Relaxed structures from a DFT study of Fe on Al's site at the top of the slip by 1/6[11-2] on (111) in Al (Fm-3m)

They can include metastable forms and reference structures, such as a clean host or a free molecule. Learned potentials proposed many of the starting structures, and made any amorphous part.

A guest at one site (Al119Fe, net moment 2.1 μB), relaxed in r2SCAN with the slip held:
120
Lattice="8.4746 -4.8928 0 0 9.7857 0 -0.5367 1.3211 23.1766" pbc="T T T"
Al 5.626 -1.617 1.114
Al 8.447 -1.614 1.101
Al 7.037 0.831 1.114
Al 5.677 3.278 1.103
Al 1.413 5.679 1.113
Al 4.237 5.678 1.114
Al 7.087 5.723 1.115
Al 2.825 8.122 1.101
Al 0.025 8.169 1.115
Al 1.448 0.836 1.164
Al 4.2 0.836 1.166
Al 2.825 3.22 1.167
Al 4.204 -0.758 3.405
Al 7.062 -0.815 3.405
Al 0.071 1.632 3.406
Fe 2.824 1.63 3.409
Al 5.579 1.63 3.406
Al 1.446 4.02 3.406
Al 4.202 4.017 3.406
Al 7.062 4.078 3.406
Al 0 6.524 3.405
Al 2.825 6.524 3.405
Al 5.65 6.523 3.405
Al 1.448 9.031 3.405
Al 2.825 0.042 5.647
Al 1.449 2.426 5.647
Al 7.087 -2.462 5.698
Al 5.677 -0.018 5.712
Al 4.202 2.425 5.651
Al 7.038 2.431 5.699
Al 0.025 4.878 5.699
Al 2.824 4.926 5.712
Al 5.624 4.88 5.699
Al 1.413 7.369 5.699
Al 4.237 7.369 5.699
Al -0.028 9.769 5.711
Al 5.655 -1.634 8.013
Al 1.413 0.815 7.982
Al 4.236 0.815 7.983
Al 7.067 0.813 8.013
Al 0.01 3.257 8.006
Al 2.825 3.261 7.984
Al 5.641 3.256 8.008
Al 1.413 5.716 8.013
Al 4.237 5.714 8.014
Al 7.057 5.705 8.013
Al -0.006 8.153 8.014
Al 2.826 8.166 8.007
Al 4.238 -0.814 10.327
Al 7.064 -0.817 10.328
Al 0.003 1.63 10.326
Al 2.825 1.631 10.313
Al 5.646 1.629 10.329
Al 1.415 4.078 10.327
Al 4.233 4.076 10.329
Al 7.06 4.076 10.33
Al -0.001 6.526 10.337
Al 2.825 6.526 10.329
Al 5.651 6.522 10.337
Al 1.414 8.973 10.328
Al 5.112 -1.938 12.72
Al 7.937 -1.941 12.72
Al 0.874 0.505 12.723
Al 3.698 0.508 12.718
Al 6.527 0.507 12.72
Al 2.289 2.949 12.717
Al 5.113 2.952 12.721
Al 7.938 2.953 12.722
Al 0.878 5.397 12.721
Al 3.703 5.399 12.72
Al 6.526 5.398 12.723
Al 2.287 7.844 12.719
Al 7.938 -3.572 15.044
Al 3.7 -1.125 15.04
Al 6.526 -1.126 15.042
Al 2.289 1.322 15.043
Al 5.113 1.321 15.041
Al 7.938 1.321 15.043
Al 0.877 3.767 15.04
Al 3.7 3.768 15.04
Al 6.525 3.767 15.043
Al 2.288 6.214 15.044
Al 5.112 6.214 15.043
Al 0.875 8.66 15.042
Al 6.525 -2.757 17.355
Al 2.288 -0.311 17.354
Al 5.113 -0.31 17.355
Al 7.937 -0.31 17.353
Al 0.877 2.137 17.356
Al 3.699 2.137 17.357
Al 6.526 2.136 17.355
Al 2.288 4.581 17.356
Al 5.114 4.584 17.353
Al 7.938 4.584 17.355
Al 0.877 7.029 17.356
Al 3.7 7.029 17.356
Al 5.113 -1.941 19.663
Al 7.941 -1.94 19.671
Al 0.879 0.507 19.671
Al 3.698 0.507 19.671
Al 6.523 0.507 19.67
Al 2.288 2.952 19.684
Al 5.111 2.954 19.673
Al 7.938 2.953 19.663
Al 0.876 5.395 19.671
Al 3.701 5.396 19.671
Al 6.527 5.4 19.67
Al 2.288 7.843 19.67
Al 7.946 -3.567 21.981
Al 3.701 -1.132 21.976
Al 6.521 -1.123 21.976
Al 2.288 1.324 22.004
Al 5.104 1.327 21.982
Al 7.933 1.324 21.976
Al 0.878 3.767 22.005
Al 3.699 3.767 22.006
Al 6.53 3.771 21.977
Al 2.288 6.204 21.981
Al 5.118 6.216 21.976
Al 0.876 8.654 21.976

A guest at one site (Al119Fe, net moment 2.2 μB), relaxed in r2SCAN with the slip held:
120
Lattice="8.4746 -4.8928 0 0 9.7857 0 -0.5367 1.3211 23.1766" pbc="T T T"
Al 5.65 -1.631 1.104
Al 1.414 0.816 1.105
Al 4.237 0.817 1.105
Al 7.063 0.815 1.105
Al -0.001 3.261 1.103
Al 2.826 3.261 1.105
Al 5.651 3.262 1.103
Al 1.413 5.709 1.106
Al 4.236 5.708 1.106
Al 7.061 5.708 1.106
Al -0.001 8.155 1.106
Al 2.824 8.154 1.103
Al 4.235 -0.816 3.417
Al 7.06 -0.816 3.417
Al 0.002 1.632 3.417
Al 2.826 1.632 3.43
Al 5.649 1.633 3.421
Al 1.412 4.076 3.417
Al 4.238 4.076 3.419
Al 7.063 4.078 3.418
Al -0.001 6.525 3.411
Al 2.824 6.522 3.418
Al 5.649 6.522 3.411
Al 1.415 8.971 3.417
Al 7.059 -2.45 5.724
Al 2.826 0.003 5.749
Al 5.644 0.004 5.733
Al 1.416 2.447 5.749
Al 7.066 2.451 5.735
Al -0.007 4.897 5.727
Al 2.825 4.885 5.732
Al 5.656 4.893 5.735
Al 1.408 7.338 5.724
Al 4.238 7.33 5.728
Al 0.004 9.789 5.732
Al 4.239 2.448 5.756
Al 5.636 -1.625 8.035
Al -0.03 3.279 8.017
Al 5.676 3.277 8.048
Al 1.411 5.693 8.034
Al 2.825 8.12 8.017
Al 1.439 0.831 8.071
Al 4.203 0.834 8.083
Al 7.034 0.836 8.051
Al 2.824 3.224 8.083
Al 4.24 5.673 8.051
Al 7.092 5.72 8.055
Al 0.025 8.175 8.056
Al 4.213 -0.807 10.302
Al 7.056 -0.823 10.339
Fe 2.863 1.653 10.279
Al 1.407 4.053 10.302
Al -0.02 6.543 10.35
Al 2.815 6.522 10.339
Al 5.552 1.624 10.363
Al 0.106 1.651 10.353
Al 4.182 3.996 10.364
Al 7.059 4.076 10.366
Al 5.656 6.497 10.351
Al 1.483 9.051 10.353
Al 3.674 0.537 12.589
Al 2.302 2.914 12.588
Al 5.1 -1.923 12.693
Al 7.923 -1.945 12.719
Al 0.864 0.498 12.733
Al 6.529 0.513 12.713
Al 5.137 2.965 12.744
Al 7.946 2.954 12.734
Al 0.885 5.38 12.691
Al 3.71 5.399 12.713
Al 6.532 5.405 12.734
Al 2.278 7.836 12.72
Al 7.936 -3.568 15.044
Al 3.699 -1.114 15.009
Al 6.523 -1.121 15.026
Al 2.293 1.324 14.984
Al 5.102 1.315 15.012
Al 7.94 1.319 15.028
Al 0.885 3.761 15.008
Al 3.69 3.761 15.013
Al 6.532 3.771 15.049
Al 2.291 6.21 15.026
Al 5.112 6.217 15.029
Al 0.878 8.657 15.045
Al 6.523 -2.754 17.343
Al 2.29 -0.306 17.335
Al 5.112 -0.31 17.34
Al 7.941 -0.312 17.333
Al 0.88 2.136 17.334
Al 3.698 2.135 17.329
Al 6.524 2.132 17.339
Al 2.289 4.583 17.339
Al 5.108 4.584 17.339
Al 0.877 7.027 17.343
Al 3.7 7.033 17.333
Al 7.938 4.583 17.351
Al 5.112 -1.94 19.654
Al 7.938 -1.941 19.652
Al 0.877 0.507 19.657
Al 3.7 0.508 19.656
Al 6.527 0.505 19.654
Al 2.29 2.951 19.655
Al 5.111 2.951 19.652
Al 7.938 2.95 19.655
Al 0.877 5.397 19.655
Al 3.701 5.4 19.655
Al 6.524 5.399 19.656
Al 2.288 7.846 19.651
Al 7.937 -3.571 21.967
Al 3.701 -1.126 21.965
Al 6.525 -1.126 21.966
Al 2.289 1.322 21.968
Al 5.114 1.321 21.966
Al 7.937 1.321 21.968
Al 0.877 3.767 21.964
Al 3.7 3.768 21.964
Al 6.525 3.767 21.966
Al 2.288 6.214 21.968
Al 5.112 6.214 21.968
Al 0.875 8.66 21.965

A guest at one site (Al119Fe, net moment 2.2 μB), relaxed in r2SCAN with the slip held:
120
Lattice="8.4746 -4.8928 0 0 9.7857 0 -0.5367 1.3211 23.1766" pbc="T T T"
Al 5.648 -1.63 1.11
Al 1.413 0.816 1.123
Al 4.235 0.818 1.113
Al 7.062 0.816 1.103
Al 0 3.259 1.11
Al 2.825 3.26 1.111
Al 5.652 3.263 1.11
Al 1.412 5.706 1.11
Al 4.237 5.708 1.104
Al 7.065 5.71 1.111
Al 0.003 8.155 1.11
Al 2.822 8.155 1.111
Al 4.229 -0.811 3.422
Al 7.057 -0.813 3.417
Al 0.002 1.631 3.444
Al 2.824 1.631 3.444
Al 5.655 1.634 3.417
Al 1.412 4.068 3.421
Al 4.242 4.079 3.416
Al 7.07 4.083 3.421
Al 0 6.518 3.417
Al 2.824 6.517 3.417
Al 5.646 6.526 3.417
Al 1.412 8.973 3.443
Al 7.037 -2.433 5.721
Al 5.625 0.014 5.733
Al 4.265 2.463 5.72
Al 7.085 2.461 5.734
Al 0 4.865 5.733
Al 2.824 4.864 5.732
Al 5.674 4.906 5.734
Al 1.411 7.31 5.72
Al 4.214 7.352 5.733
Al 2.79 0.021 5.779
Al 1.414 2.405 5.78
Al 0.036 9.807 5.782
Al 5.647 -1.635 8.022
Fe 1.43 0.825 8.021
Al 4.169 0.816 8.021
Al 7.059 0.817 8.026
Al 0.033 3.2 8.022
Al 2.792 3.204 8.022
Al 5.65 3.262 8.026
Al 1.408 5.708 8.022
Al 4.237 5.705 8.026
Al 7.132 5.704 8.029
Al 0.03 8.215 8.028
Al 2.787 8.214 8.02
Al 4.267 -0.837 10.334
Al 7.085 -0.823 10.315
Al 0.035 1.61 10.274
Al 2.795 1.613 10.279
Al 5.622 1.616 10.325
Al 1.41 4.114 10.334
Al 4.212 4.061 10.325
Al 2.83 6.549 10.314
Al 5.677 6.505 10.325
Al -0.002 6.558 10.326
Al 1.412 9.011 10.273
Al 7.03 4.058 10.351
Al 5.12 -1.944 12.712
Al 7.944 -1.949 12.697
Al 0.868 0.501 12.683
Al 3.698 0.511 12.691
Al 6.525 0.504 12.705
Al 2.292 2.947 12.692
Al 7.935 2.948 12.73
Al 5.12 2.955 12.717
Al 0.877 5.407 12.713
Al 3.699 5.399 12.705
Al 6.521 5.398 12.728
Al 2.284 7.855 12.697
Al 7.94 -3.572 15.029
Al 3.7 -1.123 15.027
Al 6.529 -1.124 15.027
Al 2.286 1.319 15.018
Al 5.112 1.32 15.031
Al 7.938 1.318 15.036
Al 0.878 3.766 15.028
Al 3.699 3.768 15.031
Al 6.524 3.767 15.041
Al 2.29 6.216 15.027
Al 5.11 6.215 15.035
Al 0.876 8.662 15.029
Al 6.525 -2.756 17.343
Al 2.288 -0.308 17.343
Al 5.114 -0.31 17.343
Al 7.94 -0.311 17.345
Al 0.877 2.135 17.342
Al 3.698 2.135 17.341
Al 6.525 2.135 17.345
Al 2.289 4.584 17.343
Al 5.111 4.583 17.346
Al 7.938 4.583 17.347
Al 0.876 7.029 17.342
Al 3.7 7.031 17.343
Al 5.113 -1.942 19.659
Al 7.939 -1.941 19.658
Al 0.876 0.507 19.66
Al 3.701 0.506 19.658
Al 6.525 0.505 19.66
Al 2.289 2.953 19.657
Al 5.113 2.952 19.659
Al 7.937 2.952 19.659
Al 0.876 5.398 19.661
Al 3.7 5.398 19.66
Al 6.525 5.399 19.661
Al 2.289 7.845 19.658
Al 7.939 -3.571 21.972
Al 3.701 -1.125 21.971
Al 6.525 -1.125 21.97
Al 2.287 1.322 21.972
Al 5.114 1.321 21.972
Al 7.939 1.321 21.973
Al 0.876 3.766 21.972
Al 3.702 3.768 21.97
Al 6.525 3.768 21.972
Al 2.287 6.214 21.973
Al 5.113 6.214 21.973
Al 0.875 8.659 21.97

A guest at one site (Al119Fe, net moment 2 μB), relaxed in r2SCAN with the slip held:
120
Lattice="8.4746 -4.8928 0 0 9.7857 0 -0.5367 1.3211 23.1766" pbc="T T T"
Al 5.644 -1.628 1.109
Al 1.413 0.817 1.137
Al 4.228 0.821 1.115
Al 7.057 0.818 1.109
Al 0.002 3.262 1.138
Al 2.823 3.261 1.14
Al 5.655 3.265 1.11
Al 1.413 5.697 1.114
Al 4.243 5.711 1.109
Al 7.071 5.714 1.114
Al 0 8.148 1.109
Al 2.825 8.147 1.109
Al 4.212 -0.801 3.422
Al 7.034 -0.798 3.409
Al 5.624 1.646 3.423
Al 4.266 4.094 3.41
Al 7.088 4.092 3.423
Al 0 6.494 3.422
Al 2.824 6.493 3.422
Al 5.675 6.539 3.423
Al 1.413 8.937 3.408
Al 0.036 1.652 3.47
Al 2.788 1.652 3.473
Al 1.413 4.035 3.473
Al 7.136 -2.447 5.715
Al 5.65 -0.001 5.716
Al 2.79 0.061 5.715
Fe 1.411 2.445 5.696
Al 4.165 2.446 5.714
Al 7.062 2.447 5.716
Al 0.036 4.833 5.715
Al 2.789 4.831 5.714
Al 5.649 4.893 5.717
Al 1.412 7.34 5.716
Al 4.237 7.338 5.717
Al 0.036 9.848 5.715
Al 1.411 0.86 7.95
Al 5.676 -1.65 8.008
Al 4.265 0.799 8.02
Al 7.088 0.801 8.007
Al 0.038 3.239 7.951
Al 2.787 3.24 7.952
Al 5.624 3.247 8.008
Al 1.412 5.741 8.02
Al 4.212 5.693 8.008
Al 7.035 5.692 8.02
Al -0.002 8.188 8.008
Al 2.825 8.185 8.007
Al 4.241 -0.82 10.329
Al 7.074 -0.82 10.32
Al 0.002 1.632 10.295
Al 2.824 1.631 10.296
Al 5.653 1.631 10.33
Al 1.413 4.076 10.298
Al 4.224 4.069 10.33
Al 7.058 4.075 10.332
Al -0.002 6.531 10.329
Al 2.827 6.527 10.331
Al 5.645 6.521 10.332
Al 1.414 8.983 10.321
Al 5.113 -1.939 12.721
Al 7.938 -1.946 12.707
Al 0.871 0.507 12.708
Al 3.699 0.509 12.713
Al 6.527 0.505 12.714
Al 2.288 2.951 12.7
Al 5.115 2.953 12.722
Al 7.939 2.952 12.722
Al 0.879 5.396 12.713
Al 3.702 5.4 12.723
Al 6.523 5.397 12.721
Al 2.288 7.847 12.714
Al 7.938 -3.572 15.038
Al 3.7 -1.124 15.036
Al 6.527 -1.126 15.036
Al 2.287 1.323 15.035
Al 5.113 1.321 15.038
Al 7.94 1.32 15.038
Al 0.877 3.765 15.033
Al 3.698 3.766 15.037
Al 6.526 3.767 15.04
Al 2.289 6.215 15.038
Al 5.113 6.214 15.041
Al 0.876 8.661 15.036
Al 2.288 -0.309 17.348
Al 7.939 -0.31 17.348
Al 3.701 2.137 17.349
Al 2.288 4.583 17.348
Al 7.938 4.583 17.35
Al 6.526 -2.756 17.351
Al 5.113 -0.311 17.35
Al 0.877 2.138 17.35
Al 6.525 2.136 17.351
Al 5.112 4.582 17.351
Al 0.875 7.029 17.352
Al 3.7 7.029 17.352
Al 5.113 -1.941 19.666
Al 7.938 -1.941 19.666
Al 0.875 0.505 19.664
Al 3.701 0.506 19.664
Al 6.525 0.505 19.663
Al 2.287 2.953 19.666
Al 5.114 2.951 19.665
Al 7.939 2.952 19.666
Al 0.876 5.396 19.666
Al 3.701 5.399 19.663
Al 6.525 5.4 19.665
Al 2.287 7.845 19.666
Al 7.941 -3.571 21.978
Al 3.7 -1.125 21.97
Al 6.528 -1.124 21.979
Al 2.285 1.322 21.978
Al 5.111 1.322 21.978
Al 7.938 1.318 21.978
Al 0.876 3.767 21.992
Al 3.698 3.77 21.98
Al 6.526 3.768 21.97
Al 2.288 6.211 21.978
Al 5.115 6.215 21.977
Al 0.875 8.658 21.978

A guest at one site (Al119Fe, net moment 2.1 μB), relaxed in r2SCAN with the slip held:
120
Lattice="8.4746 -4.8928 0 0 9.7857 0 -0.5367 1.3211 23.1766" pbc="T T T"
Al 5.65 -1.631 1.099
Fe 1.41 0.814 1.101
Al 4.168 0.815 1.099
Al 7.062 0.816 1.098
Al 0.033 3.206 1.099
Al 2.791 3.203 1.099
Al 5.65 3.262 1.099
Al 1.413 5.708 1.099
Al 4.238 5.708 1.099
Al 7.132 5.709 1.098
Al 0.035 8.213 1.098
Al 2.792 8.212 1.099
Al 0.037 1.611 3.338
Al 2.789 1.61 3.34
Al 1.413 9.012 3.337
Al 4.265 -0.832 3.403
Al 7.086 -0.83 3.39
Al 5.625 1.616 3.39
Al 1.412 4.11 3.403
Al 4.212 4.063 3.389
Al 7.035 4.061 3.402
Al 5.675 6.509 3.39
Al 0.001 6.554 3.39
Al 2.824 6.553 3.391
Al 7.071 -2.451 5.699
Al 2.823 -0.001 5.677
Al 5.655 -0.003 5.705
Al 1.412 2.444 5.677
Al 4.229 2.441 5.7
Al 7.058 2.444 5.705
Al 0 4.9 5.705
Al 2.825 4.899 5.705
Al 5.645 4.89 5.704
Al 1.413 7.35 5.701
Al 4.242 7.336 5.705
Al 0.001 9.786 5.676
Al 5.652 -1.632 8.012
Al 1.412 0.815 7.998
Al 4.235 0.815 8.01
Al 7.063 0.816 8.019
Al 0.002 3.261 8.011
Al 2.822 3.261 8.011
Al 5.648 3.26 8.012
Al 1.412 5.711 8.012
Al 4.237 5.708 8.019
Al 7.065 5.707 8.01
Al 0 8.157 8.012
Al 2.825 8.157 8.011
Al 4.237 -0.815 10.335
Al 7.062 -0.816 10.335
Al 0.002 1.631 10.332
Al 2.824 1.631 10.332
Al 5.65 1.631 10.334
Al 1.413 4.077 10.334
Al 4.237 4.076 10.334
Al 7.062 4.077 10.337
Al 0.001 6.524 10.334
Al 2.823 6.524 10.333
Al 5.65 6.524 10.334
Al 1.413 8.972 10.333
Al 5.113 -1.941 12.726
Al 7.939 -1.941 12.724
Al 0.876 0.507 12.727
Al 3.701 0.506 12.724
Al 6.525 0.505 12.725
Al 2.288 2.952 12.723
Al 5.114 2.952 12.725
Al 7.937 2.952 12.725
Al 0.875 5.398 12.726
Al 3.7 5.399 12.725
Al 6.525 5.399 12.727
Al 2.288 7.845 12.724
Al 7.938 -3.572 15.05
Al 3.7 -1.125 15.047
Al 6.525 -1.126 15.046
Al 2.287 1.321 15.049
Al 5.114 1.321 15.048
Al 7.939 1.321 15.048
Al 0.876 3.766 15.048
Al 3.702 3.768 15.045
Al 6.526 3.768 15.048
Al 2.288 6.214 15.048
Al 5.112 6.214 15.048
Al 0.875 8.659 15.047
Al 6.528 -2.755 17.362
Al 2.286 -0.309 17.361
Al 5.111 -0.308 17.361
Al 7.938 -0.313 17.361
Al 0.876 2.136 17.375
Al 3.698 2.139 17.363
Al 6.526 2.137 17.354
Al 2.288 4.58 17.361
Al 5.115 4.584 17.36
Al 7.941 4.584 17.362
Al 0.876 7.027 17.361
Al 3.7 7.029 17.353
Al 5.108 -1.938 19.669
Al 7.94 -1.941 19.699
Al 0.876 0.508 19.698
Al 3.692 0.511 19.676
Al 6.52 0.509 19.669
Al 7.938 2.946 19.669
Al 2.286 2.951 19.7
Al 5.118 2.955 19.67
Al 0.876 5.388 19.674
Al 3.705 5.4 19.669
Al 6.534 5.404 19.674
Al 2.288 7.838 19.669
Al 3.677 -1.111 21.982
Al 6.499 -1.109 21.969
Al -0.501 1.342 22.032
Al 2.251 1.342 22.035
Al 5.088 1.336 21.982
Al 7.939 1.292 21.982
Al 0.875 3.725 22.035
Al 3.728 3.784 21.97
Al 6.55 3.781 21.983
Al 2.288 6.184 21.982
Al 5.138 6.229 21.983
Al 0.876 8.628 21.969
